Relaxed surfaces of GeSiTe3 (P-31m)

Miller indices refer to the conventional cell with roughly a = 6.9 Å, c = 7.3 Å. A slab's termination, or an adsorbate's site, needn't be the most stable one. Unless it was free, the lattice is the bulk crystal's, which may come from another functional.

A (0001) slab (4 Ge, 4 Si and 12 Te atoms), relaxed in r2SCAN+D4:
20
Lattice="6.8817 0 0 -3.4408 5.9597 0 0 0 25.1535" pbc="T T F"
Te 4.484 0 7.142
Te 1.199 2.076 7.142
Te -2.242 3.884 7.142
Si 0 0 7.876
Ge 3.441 1.987 9.007
Ge 0 3.973 9.007
Si 0 0 10.182
Te 2.403 0 10.892
Te -1.201 2.081 10.892
Te 2.239 3.879 10.892
Te 4.479 0 14.261
Te 1.201 2.081 14.261
Te -2.239 3.879 14.261
Si 0 0 14.971
Ge 3.441 1.987 16.147
Ge 0 3.973 16.147
Si 0 0 17.278
Te 2.397 0 18.011
Te -1.199 2.076 18.011
Te 2.242 3.884 18.011

A (10-13) slab (10 Ge, 10 Si and 30 Te atoms), relaxed in r2SCAN+D4:
50
Lattice="6.8817 0 0 3.4408 19.2504 0 0 0 28.1277" pbc="T T F"
Te 8.461 18.037 7.481
Te 4.791 15.864 7.722
Te 8.146 13.849 8.558
Si 7.145 16.134 8.579
Ge 3.536 17.661 9.214
Te 4.658 12.029 9.318
Te 7.959 10.121 10.055
Te 5.47 19.089 10.341
Ge 3.476 14.323 10.429
Si 6.78 16.925 10.713
Te 4.672 8.158 10.842
Si 3.467 10.352 10.764
Ge 6.91 12.645 11.079
Te 1.218 6.494 11.537
Te 9.163 17.187 11.512
Te 5.734 15.21 12.194
Te 4.478 4.579 12.328
Ge 6.893 8.95 12.534
Te 9.176 13.413 12.805
Si 3.479 11.199 12.907
Si 6.88 4.861 12.994
Te 1.188 2.665 13.121
Ge 3.459 7.115 13.312
Te 5.879 11.502 13.543
Te 4.617 1.014 13.765
Te 2.265 9.566 14.363
Te 4.444 18.328 14.585
Ge 3.423 3.464 14.816
Te 5.694 7.915 15.007
Si 6.883 5.719 15.134
Si 6.843 18.631 15.22
Te 8.028 16.417 15.323
Ge 6.87 1.629 15.593
Te 2.404 6.001 15.799
Te 4.589 14.62 15.934
Te 5.663 4.085 16.591
Te 8.041 12.643 16.616
Ge 3.413 17.185 17.049
Te 2.21 2.422 17.285
Si 3.414 0.228 17.364
Si 3.543 12.905 17.415
Ge 6.846 15.507 17.699
Te 4.852 10.741 17.787
Te 5.804 0.458 18.073
Te 5.665 17.801 18.81
Ge 6.786 12.169 18.913
Si 3.177 13.696 19.549
Te 9.058 15.981 19.57
Te 5.532 13.966 20.406
Te 8.743 11.793 20.647

A (10-12) slab (8 Ge, 8 Si and 24 Te atoms), relaxed in r2SCAN+D4:
40
Lattice="6.8817 0 0 0 13.892 0 0 0 28.8034" pbc="T T F"
Te 5.004 13.733 7.378
Te 1.331 11.622 7.985
Si 3.688 12.037 8.776
Te 4.693 9.783 9.132
Ge 0.079 13.647 9.151
Te 2.014 1.352 10.02
Te 1.199 8.118 10.182
Si 3.322 13.171 10.749
Ge 0.019 10.564 10.904
Te 4.501 6.352 11.222
Te 5.708 13.551 11.496
Ge 3.454 9.021 11.814
Si 0.007 6.707 11.884
Te 1.211 4.561 12.327
Te 2.272 11.731 12.495
Te 4.638 3.036 13.238
Te 5.724 10.055 13.402
Ge 3.431 5.621 13.85
Si 0.021 7.886 13.865
Te 1.018 1.263 14.362
Te 2.423 8.284 14.441
Si 3.42 1.661 14.938
Ge 0.01 3.926 14.953
Te 4.599 13.384 15.401
Te 5.684 6.511 15.566
Te 1.169 11.708 16.308
Te 2.23 4.986 16.476
Si 3.433 2.839 16.919
Ge 6.868 0.526 16.99
Te 4.615 9.888 17.308
Te 5.821 3.194 17.582
Ge 3.422 12.875 17.9
Si 0.118 10.268 18.054
Te 2.242 1.429 18.622
Te 1.427 8.195 18.783
Ge 3.361 9.791 19.653
Te 5.629 13.656 19.672
Si 6.635 11.401 20.027
Te 2.11 11.817 20.819
Te 5.319 9.706 21.425
